Relaxed structures from a DFT study of the reaction Mg(C5H5)2(g) + H* → MgC5H5* + C5H6(g) (exchange with a surface group; the molecule's C atom bonds to the surface group's H atom, and the rest of the molecule stays on the surface) at a surface N atom on H-covered GaN(000-1)

They can include metastable forms and reference structures, such as a clean host or a free molecule. Learned potentials proposed many of the starting structures, and made any amorphous part.

A slab (Ga48H27N51), relaxed in r2SCAN+rVV10 with the first 45 atoms held:
126
Lattice="11.0051 0 0 -5.5026 9.5307 0 0 0 30" pbc="T T F"
H 0.884 0.057 6
H 2.359 0.795 6
H 7.762 2.325 6
H 6.386 3.234 6
H 7.861 3.972 6
H 2.26 5.502 6
H 0.884 6.411 6
H 2.359 7.149 6
H -3.243 8.679 6
N 1.834 0 6.337
N 7.337 3.177 6.337
N 1.834 6.354 6.337
H 7.337 0 6.707
H -0.917 1.588 6.707
H 4.586 1.588 6.707
H 1.834 3.177 6.707
H -0.917 4.765 6.707
H 4.585 4.765 6.707
H -3.668 6.354 6.707
H -0.917 7.942 6.707
H 4.585 7.942 6.707
Ga 1.834 0 8.277
Ga 7.337 0 8.277
Ga -0.917 1.588 8.277
Ga 4.586 1.588 8.277
Ga 1.834 3.177 8.277
Ga 7.337 3.177 8.277
Ga -0.917 4.765 8.277
Ga 4.585 4.765 8.277
Ga -3.668 6.354 8.277
Ga 1.834 6.354 8.277
Ga -0.917 7.942 8.277
Ga 4.585 7.942 8.277
N 3.668 0 8.915
N 9.171 0 8.915
N 0.917 1.588 8.915
N 6.42 1.588 8.915
N -1.834 3.177 8.915
N 3.668 3.177 8.915
N 0.917 4.765 8.915
N 6.42 4.765 8.915
N -1.834 6.354 8.915
N 3.668 6.354 8.915
N -4.585 7.942 8.915
N 0.917 7.942 8.915
Ga 9.171 0 10.849
Ga 3.668 3.177 10.849
Ga -1.834 6.354 10.849
Ga 3.664 0 10.863
Ga 0.92 1.584 10.863
Ga 6.422 1.593 10.863
Ga 9.166 3.177 10.863
Ga 0.92 4.77 10.863
Ga 6.422 4.761 10.863
Ga 3.664 6.354 10.863
Ga -4.583 7.946 10.863
Ga 0.92 7.938 10.863
N 1.834 0 11.516
N 7.336 0 11.503
N -0.917 1.589 11.503
N 4.586 1.588 11.503
N 1.834 3.177 11.503
N 7.337 3.177 11.516
N -0.917 4.765 11.503
N 4.586 4.766 11.503
N -3.669 6.354 11.503
N 1.834 6.354 11.516
N -0.917 7.942 11.503
N 4.586 7.942 11.503
Ga 7.327 0 13.443
Ga -0.912 1.597 13.443
Ga 4.591 1.579 13.443
Ga 1.824 3.177 13.443
Ga -0.912 4.756 13.443
Ga 4.591 4.774 13.443
Ga 7.327 6.354 13.443
Ga 4.591 7.933 13.443
Ga -0.912 7.951 13.443
Ga 1.834 0 13.466
Ga 7.337 3.177 13.466
Ga 1.834 6.354 13.466
N 3.676 0 14.1
N 9.171 0 14.093
N 0.913 1.595 14.1
N 6.416 1.582 14.1
N -1.826 3.177 14.1
N 3.668 3.177 14.093
N 0.913 4.758 14.1
N 6.416 4.772 14.1
N -1.834 6.354 14.093
N 3.676 6.354 14.1
N 0.913 7.949 14.1
N 6.416 7.936 14.1
Ga 9.171 0 16.009
Ga 3.668 3.177 16.009
Ga -1.834 6.354 16.009
Ga 3.593 0 16.055
Ga 0.955 1.523 16.056
Ga 6.458 1.654 16.055
Ga 9.095 3.177 16.054
Ga 6.457 4.7 16.055
Ga 0.955 4.831 16.055
Ga 3.593 6.354 16.055
Ga 0.955 7.877 16.055
Ga -4.548 8.007 16.055
N 7.335 0 16.637
N -0.916 1.59 16.637
N 4.587 1.587 16.637
N 1.832 3.177 16.637
N -0.916 4.764 16.637
N 4.586 4.767 16.637
N 7.335 6.354 16.637
N -0.916 7.944 16.637
N 4.586 7.94 16.637
N 1.834 0 16.694
N 7.337 3.177 16.694
N 1.834 6.354 16.694
H 7.356 0 17.656
H 4.576 1.605 17.656
H 10.078 1.573 17.656
H 1.853 3.177 17.657
H 4.576 4.749 17.656
H -0.927 4.781 17.657
H -3.649 6.353 17.657
H -0.926 7.926 17.656
H 4.576 7.958 17.656

A slab (C10Ga48H37MgN51), relaxed in r2SCAN+rVV10 with the first 45 atoms held:
147
Lattice="11.0051 0 0 -5.5026 9.5307 0 0 0 30" pbc="T T F"
H 0.884 0.057 6
H 2.359 0.795 6
H 7.762 2.325 6
H 6.386 3.234 6
H 7.861 3.972 6
H 2.26 5.502 6
H 0.884 6.411 6
H 2.359 7.149 6
H -3.243 8.679 6
N 1.834 0 6.337
N 7.337 3.177 6.337
N 1.834 6.354 6.337
H 7.337 0 6.707
H -0.917 1.588 6.707
H 4.586 1.588 6.707
H 1.834 3.177 6.707
H -0.917 4.765 6.707
H 4.585 4.765 6.707
H -3.668 6.354 6.707
H -0.917 7.942 6.707
H 4.585 7.942 6.707
Ga 1.834 0 8.277
Ga 7.337 0 8.277
Ga -0.917 1.588 8.277
Ga 4.586 1.588 8.277
Ga 1.834 3.177 8.277
Ga 7.337 3.177 8.277
Ga -0.917 4.765 8.277
Ga 4.585 4.765 8.277
Ga -3.668 6.354 8.277
Ga 1.834 6.354 8.277
Ga -0.917 7.942 8.277
Ga 4.585 7.942 8.277
N 3.668 0 8.915
N 9.171 0 8.915
N 0.917 1.588 8.915
N 6.42 1.588 8.915
N -1.834 3.177 8.915
N 3.668 3.177 8.915
N 0.917 4.765 8.915
N 6.42 4.765 8.915
N -1.834 6.354 8.915
N 3.668 6.354 8.915
N -4.585 7.942 8.915
N 0.917 7.942 8.915
Ga -1.835 6.355 10.85
Ga 3.665 0 10.86
Ga 9.172 0 10.85
Ga 0.919 1.586 10.861
Ga 6.422 1.592 10.863
Ga 3.667 3.175 10.851
Ga 9.166 3.176 10.863
Ga 0.92 4.769 10.864
Ga 6.422 4.761 10.864
Ga 3.664 6.355 10.863
Ga -4.584 7.945 10.861
Ga 0.92 7.939 10.864
N 1.835 -0.001 11.513
N 7.338 0 11.502
N -0.915 1.588 11.506
N 4.585 1.584 11.507
N 1.832 3.173 11.506
N 7.337 3.175 11.515
N -0.918 4.765 11.496
N 4.584 4.766 11.496
N -3.67 6.357 11.506
N 1.834 6.355 11.515
N -0.918 7.946 11.505
N 4.589 7.943 11.509
Ga 7.325 0.002 13.443
Ga -0.913 1.594 13.447
Ga 4.589 1.582 13.448
Ga 1.826 3.175 13.449
Ga -0.909 4.755 13.435
Ga 4.589 4.774 13.436
Ga 7.328 6.355 13.448
Ga -0.913 7.952 13.444
Ga 1.833 -0.001 13.452
Ga 7.337 3.173 13.465
Ga 1.834 6.355 13.466
Ga 4.59 7.937 13.45
N 3.661 0 14.124
N 9.168 0.002 14.099
N 0.917 1.577 14.115
N 6.413 1.579 14.102
N -1.823 3.176 14.097
N 3.671 3.178 14.083
N 0.912 4.759 14.087
N 6.414 4.771 14.083
N -1.829 6.354 14.083
N 3.68 6.356 14.096
N -4.583 7.95 14.122
N 0.91 7.954 14.096
Ga 9.16 0.004 16.017
Ga 3.666 3.185 16.007
Ga 6.451 4.691 16.037
Ga 0.96 4.824 16.048
Ga -1.823 6.344 15.997
Ga 3.618 0.008 16.066
Ga 0.945 1.549 16.06
Ga 6.452 1.655 16.064
Ga 9.098 3.18 16.055
Ga 3.594 6.349 16.055
Ga 0.955 7.879 16.052
Ga -4.556 7.987 16.067
N 7.329 0 16.643
N -0.916 1.587 16.646
N 4.583 1.592 16.638
N 1.832 3.17 16.585
N -0.91 4.762 16.632
N 4.591 4.771 16.623
N 7.342 6.342 16.585
N -0.92 7.942 16.64
N 4.584 7.948 16.637
N 7.339 3.178 16.679
N 1.832 6.357 16.672
N 1.833 0.003 16.813
H 1.854 3.215 17.612
H 4.56 4.714 17.641
H -3.639 6.32 17.599
H 10.076 1.604 17.667
H 4.538 1.666 17.657
H -0.903 4.77 17.652
H -0.918 7.902 17.66
H 4.564 7.961 17.657
H 1.842 9.528 17.663
Mg 1.884 0.014 18.916
H 5.869 6.752 18.874
H 2.738 5.095 19.124
H -2.437 6.585 19.132
C 2.586 4.071 19.441
H 4.642 3.228 19.543
C 6.495 7.348 19.523
C 3.57 3.087 19.617
C 1.33 3.496 19.706
H 0.378 4.011 19.687
C -3.101 7.257 19.658
C 2.936 1.891 20.019
C 1.523 2.152 20.074
H 3.449 1.069 20.504
C 6.024 8.27 20.489
H 0.776 1.542 20.566
C -2.712 8.112 20.715
H 4.988 8.523 20.669
H -1.704 8.242 21.081
C -3.87 8.725 21.232
H -3.895 9.439 22.042

A slab (C10Ga48H37MgN51), relaxed in r2SCAN+rVV10 with the first 45 atoms held:
147
Lattice="11.0051 0 0 -5.5026 9.5307 0 0 0 30" pbc="T T F"
H 0.884 0.057 6
H 2.359 0.795 6
H 7.762 2.325 6
H 6.386 3.234 6
H 7.861 3.972 6
H 2.26 5.502 6
H 0.884 6.411 6
H 2.359 7.149 6
H -3.243 8.679 6
N 1.834 0 6.337
N 7.337 3.177 6.337
N 1.834 6.354 6.337
H 7.337 0 6.707
H -0.917 1.588 6.707
H 4.586 1.588 6.707
H 1.834 3.177 6.707
H -0.917 4.765 6.707
H 4.585 4.765 6.707
H -3.668 6.354 6.707
H -0.917 7.942 6.707
H 4.585 7.942 6.707
Ga 1.834 0 8.277
Ga 7.337 0 8.277
Ga -0.917 1.588 8.277
Ga 4.586 1.588 8.277
Ga 1.834 3.177 8.277
Ga 7.337 3.177 8.277
Ga -0.917 4.765 8.277
Ga 4.585 4.765 8.277
Ga -3.668 6.354 8.277
Ga 1.834 6.354 8.277
Ga -0.917 7.942 8.277
Ga 4.585 7.942 8.277
N 3.668 0 8.915
N 9.171 0 8.915
N 0.917 1.588 8.915
N 6.42 1.588 8.915
N -1.834 3.177 8.915
N 3.668 3.177 8.915
N 0.917 4.765 8.915
N 6.42 4.765 8.915
N -1.834 6.354 8.915
N 3.668 6.354 8.915
N -4.585 7.942 8.915
N 0.917 7.942 8.915
Ga 3.668 3.178 10.85
Ga 3.664 0 10.863
Ga 0.921 1.585 10.863
Ga 6.421 1.592 10.864
Ga 9.166 3.178 10.864
Ga 0.919 4.768 10.862
Ga 6.421 4.76 10.863
Ga -1.832 6.354 10.85
Ga 3.665 6.354 10.861
Ga -4.583 7.947 10.864
Ga 0.919 7.939 10.859
Ga 3.667 9.529 10.85
N 1.836 0.001 11.514
N -0.917 1.588 11.496
N 4.584 1.59 11.503
N 1.834 3.179 11.507
N 7.335 3.177 11.514
N -0.913 4.766 11.505
N 4.583 4.768 11.509
N -3.668 6.353 11.495
N 1.834 6.355 11.514
N -0.913 7.944 11.507
N 4.584 7.939 11.506
N 1.831 9.527 11.506
Ga -0.912 1.601 13.435
Ga 4.589 1.58 13.444
Ga 1.828 3.177 13.448
Ga -0.912 4.759 13.448
Ga 7.327 6.353 13.434
Ga -0.912 7.95 13.448
Ga 4.589 7.935 13.448
Ga 1.823 9.528 13.446
Ga 1.837 0.002 13.465
Ga 7.336 3.177 13.466
Ga 4.587 4.771 13.45
Ga 1.835 6.353 13.453
N 9.168 0.004 14.082
N 0.913 1.598 14.095
N 6.414 1.577 14.094
N -1.827 3.177 14.086
N 3.669 3.175 14.104
N 0.925 4.771 14.111
N 6.413 4.775 14.096
N -1.837 6.359 14.082
N 3.661 6.352 14.121
N 0.92 7.934 14.129
N 6.418 7.934 14.084
N -1.822 9.53 14.103
Ga 9.174 0.016 15.996
Ga 6.455 1.654 16.049
Ga 3.668 3.169 16.024
Ga 9.102 3.184 16.049
Ga -1.839 6.35 16.001
Ga -4.538 8.007 16.037
Ga 3.594 0 16.062
Ga 0.95 1.525 16.056
Ga 6.462 4.702 16.054
Ga 0.935 4.802 16.056
Ga 3.617 6.357 16.065
Ga 0.943 7.889 16.074
N -0.919 1.594 16.624
N 4.591 1.582 16.644
N 1.835 3.176 16.639
N -0.914 4.774 16.583
N 4.585 4.765 16.645
N 7.333 6.356 16.63
N -0.918 7.938 16.648
N 4.594 7.953 16.583
N 1.833 9.528 16.635
N 1.834 0 16.678
N 7.336 3.174 16.669
N 1.835 6.341 16.813
H -0.921 1.619 17.644
H -0.963 4.764 17.61
H -3.626 6.354 17.649
H 4.599 7.986 17.597
H 7.366 0.017 17.654
H 4.585 1.598 17.664
H 1.79 3.173 17.66
H 4.596 4.749 17.665
H -0.963 7.895 17.667
Mg 1.86 6.252 18.915
H 5.015 6.668 18.996
H 3.532 8.949 18.982
H 8.724 3.194 19.135
C -1.431 3.787 19.449
H 0.243 2.322 19.519
C -0.11 3.343 19.607
C 4.135 6.877 19.588
C 3.36 8.065 19.58
C -1.471 5.165 19.725
H -2.356 5.79 19.73
C 0.685 4.436 20.01
C -0.177 5.587 20.087
H 1.653 4.338 20.484
C 3.637 6.044 20.618
H 0.039 6.514 20.602
C 2.382 7.954 20.597
H 4.04 5.081 20.9
H 1.663 8.714 20.868
C 2.567 6.713 21.244
H 1.971 6.327 22.057

A slab (C10Ga48H37MgN51), relaxed in r2SCAN+rVV10 with the first 45 atoms held:
147
Lattice="11.0051 0 0 -5.5026 9.5307 0 0 0 30" pbc="T T F"
H 0.884 0.057 6
H 2.359 0.795 6
H 7.762 2.325 6
H 6.386 3.234 6
H 7.861 3.972 6
H 2.26 5.502 6
H 0.884 6.411 6
H 2.359 7.149 6
H -3.243 8.679 6
N 1.834 0 6.337
N 7.337 3.177 6.337
N 1.834 6.354 6.337
H 7.337 0 6.707
H -0.917 1.588 6.707
H 4.586 1.588 6.707
H 1.834 3.177 6.707
H -0.917 4.765 6.707
H 4.585 4.765 6.707
H -3.668 6.354 6.707
H -0.917 7.942 6.707
H 4.585 7.942 6.707
Ga 1.834 0 8.277
Ga 7.337 0 8.277
Ga -0.917 1.588 8.277
Ga 4.586 1.588 8.277
Ga 1.834 3.177 8.277
Ga 7.337 3.177 8.277
Ga -0.917 4.765 8.277
Ga 4.585 4.765 8.277
Ga -3.668 6.354 8.277
Ga 1.834 6.354 8.277
Ga -0.917 7.942 8.277
Ga 4.585 7.942 8.277
N 3.668 0 8.915
N 9.171 0 8.915
N 0.917 1.588 8.915
N 6.42 1.588 8.915
N -1.834 3.177 8.915
N 3.668 3.177 8.915
N 0.917 4.765 8.915
N 6.42 4.765 8.915
N -1.834 6.354 8.915
N 3.668 6.354 8.915
N -4.585 7.942 8.915
N 0.917 7.942 8.915
Ga 9.174 0 10.85
Ga 3.667 3.175 10.85
Ga 3.665 0 10.861
Ga 0.919 1.585 10.861
Ga 6.421 1.593 10.862
Ga 9.167 3.176 10.863
Ga 0.92 4.769 10.862
Ga 6.422 4.762 10.863
Ga -1.836 6.356 10.85
Ga 3.664 6.355 10.863
Ga -4.583 7.946 10.86
Ga 0.919 7.937 10.864
N 1.834 -0.001 11.518
N 7.338 0.001 11.495
N -0.913 1.588 11.508
N 4.583 1.585 11.508
N 1.832 3.174 11.507
N 7.336 3.177 11.512
N -0.917 4.767 11.497
N 4.584 4.764 11.497
N -3.671 6.358 11.508
N 1.836 6.353 11.515
N -0.919 7.946 11.508
N 4.591 7.942 11.508
Ga 7.326 0 13.432
Ga -0.911 1.595 13.45
Ga 4.588 1.58 13.449
Ga 1.824 3.176 13.447
Ga -0.912 4.757 13.435
Ga 4.589 4.775 13.435
Ga 7.326 6.358 13.449
Ga 4.594 7.935 13.448
Ga -0.915 7.95 13.45
Ga 1.835 0.001 13.459
Ga 7.336 3.175 13.461
Ga 1.837 6.352 13.466
N 3.662 0.002 14.127
N 0.922 1.583 14.121
N 6.414 1.578 14.095
N -1.825 3.179 14.088
N 3.668 3.179 14.089
N 0.911 4.756 14.098
N 6.413 4.773 14.086
N -1.837 6.351 14.086
N 3.683 6.355 14.097
N -4.581 7.951 14.136
N 0.915 7.95 14.083
N 3.665 9.527 14.084
Ga 3.67 3.188 16.004
Ga 9.094 3.182 16.045
Ga 6.451 4.694 16.037
Ga -1.829 6.343 16.003
Ga 0.96 7.876 16.037
Ga 3.655 9.527 15.999
Ga 0.942 1.543 16.069
Ga 6.461 1.651 16.053
Ga 0.952 4.833 16.058
Ga 3.598 6.354 16.056
Ga -4.554 7.999 16.086
Ga -1.883 9.527 16.075
N 4.585 1.599 16.634
N 10.075 1.586 16.589
N 1.839 3.179 16.634
N -0.916 4.76 16.638
N 4.589 4.77 16.635
N 7.331 6.345 16.626
N -0.905 7.931 16.598
N 4.585 7.947 16.647
N 1.826 9.528 16.633
N 7.335 3.18 16.672
N 1.838 6.356 16.669
N 1.84 0.013 16.83
H 10.061 1.56 17.605
H 7.338 6.282 17.643
H -0.87 7.882 17.617
H 4.593 1.65 17.653
H 1.855 3.183 17.655
H 4.585 4.749 17.655
H -0.937 4.794 17.658
H 4.545 7.971 17.667
H 1.837 9.514 17.654
H -2.505 7.371 18.6
H -0.836 9.528 18.76
H 0.033 2.779 18.853
Mg 1.875 0.123 18.986
H 9.709 0.449 19.27
C 0.332 1.974 19.509
C -2.22 7.891 19.503
C -1.329 9.027 19.583
C -0.366 0.759 19.731
C 1.43 2.015 20.402
H 2.132 2.83 20.51
C 0.299 0.061 20.769
C -2.382 7.394 20.813
C -0.977 9.182 20.933
H -3 6.552 21.093
C 1.398 0.84 21.188
H 5.51 8.638 21.183
H 5.178 0.419 21.326
C -1.624 8.186 21.681
H 2.115 0.562 21.942
H -1.568 8.067 22.753

A slab (C5Ga48H31MgN51), relaxed in r2SCAN+rVV10 with the first 45 atoms held:
136
Lattice="11.0051 0 0 -5.5026 9.5307 0 0 0 30" pbc="T T F"
H 0.884 0.057 6
H 2.359 0.795 6
H 7.762 2.325 6
H 6.386 3.234 6
H 7.861 3.972 6
H 2.26 5.502 6
H 0.884 6.411 6
H 2.359 7.149 6
H -3.243 8.679 6
N 1.834 0 6.337
N 7.337 3.177 6.337
N 1.834 6.354 6.337
H 7.337 0 6.707
H -0.917 1.588 6.707
H 4.586 1.588 6.707
H 1.834 3.177 6.707
H -0.917 4.765 6.707
H 4.585 4.765 6.707
H -3.668 6.354 6.707
H -0.917 7.942 6.707
H 4.585 7.942 6.707
Ga 1.834 0 8.277
Ga 7.337 0 8.277
Ga -0.917 1.588 8.277
Ga 4.586 1.588 8.277
Ga 1.834 3.177 8.277
Ga 7.337 3.177 8.277
Ga -0.917 4.765 8.277
Ga 4.585 4.765 8.277
Ga -3.668 6.354 8.277
Ga 1.834 6.354 8.277
Ga -0.917 7.942 8.277
Ga 4.585 7.942 8.277
N 3.668 0 8.915
N 9.171 0 8.915
N 0.917 1.588 8.915
N 6.42 1.588 8.915
N -1.834 3.177 8.915
N 3.668 3.177 8.915
N 0.917 4.765 8.915
N 6.42 4.765 8.915
N -1.834 6.354 8.915
N 3.668 6.354 8.915
N -4.585 7.942 8.915
N 0.917 7.942 8.915
Ga 3.67 3.175 10.848
Ga -1.837 6.359 10.846
Ga 3.662 0 10.869
Ga 9.171 0.002 10.854
Ga 0.92 1.581 10.863
Ga 6.421 1.589 10.866
Ga 9.164 3.17 10.861
Ga 0.919 4.766 10.861
Ga 6.423 4.761 10.863
Ga 3.669 6.355 10.858
Ga 0.919 7.943 10.858
Ga -4.582 7.952 10.866
N 1.835 0.002 11.532
N -0.914 1.588 11.512
N 4.586 1.587 11.507
N 1.836 3.173 11.493
N 7.335 3.174 11.516
N -0.926 4.765 11.482
N 4.585 4.767 11.501
N -3.67 6.357 11.501
N 1.837 6.359 11.499
N -0.912 7.943 11.512
N 4.586 7.943 11.506
N 1.834 9.527 11.517
Ga 1.833 3.157 13.433
Ga -0.942 4.758 13.41
Ga 4.591 4.764 13.44
Ga 1.838 6.364 13.433
Ga 7.321 6.362 13.44
Ga 4.594 7.943 13.445
Ga 1.831 0.016 13.494
Ga -0.894 1.599 13.46
Ga 4.591 1.578 13.451
Ga 7.334 3.168 13.465
Ga -0.906 7.951 13.455
Ga 1.828 9.525 13.462
N 0.9 4.768 14.001
N 9.175 0.003 14.107
N 0.919 1.609 14.145
N 6.416 1.574 14.109
N -1.83 3.177 14.095
N 3.673 3.177 14.093
N 6.417 4.773 14.09
N -1.84 6.356 14.088
N 3.671 6.354 14.094
N 0.925 7.93 14.14
N 6.413 7.939 14.108
N -1.82 9.527 14.112
Ga 0.909 4.747 15.895
Ga 9.185 0.018 16.025
Ga 3.611 3.166 16.027
Ga 6.458 4.696 16.039
Ga -1.85 6.356 16.003
Ga 3.623 6.355 16.025
Ga 3.596 0.001 16.07
Ga 6.445 1.644 16.066
Ga 9.086 3.168 16.051
Ga 0.963 7.843 16.1
Ga -4.548 8.032 16.063
Ga 1.006 1.621 16.168
N 4.58 1.589 16.643
N -0.926 4.765 16.592
N 4.587 4.765 16.643
N 7.322 6.359 16.632
N 4.578 7.939 16.643
N 1.838 0.016 16.7
N -0.911 1.604 16.66
N 7.328 3.172 16.689
N 1.836 3.282 16.729
N 1.836 6.25 16.717
N -0.91 7.928 16.654
N 1.837 9.509 16.655
H -0.881 4.766 17.611
H 7.365 0.005 17.675
H 4.55 1.619 17.662
H 10.053 1.606 17.68
H 4.679 4.748 17.661
H -3.659 6.35 17.651
H -0.951 7.91 17.673
H 4.57 7.941 17.663
Mg 2.163 4.764 18.209
H 4.751 4.957 19.948
C 3.675 4.892 20.044
H 3.317 2.688 20.134
H 3.045 7.031 20.123
C 2.925 3.694 20.169
C 2.781 5.984 20.164
C 1.57 4.048 20.36
C 1.48 5.464 20.355
H 0.751 3.357 20.502
H 0.58 6.044 20.501
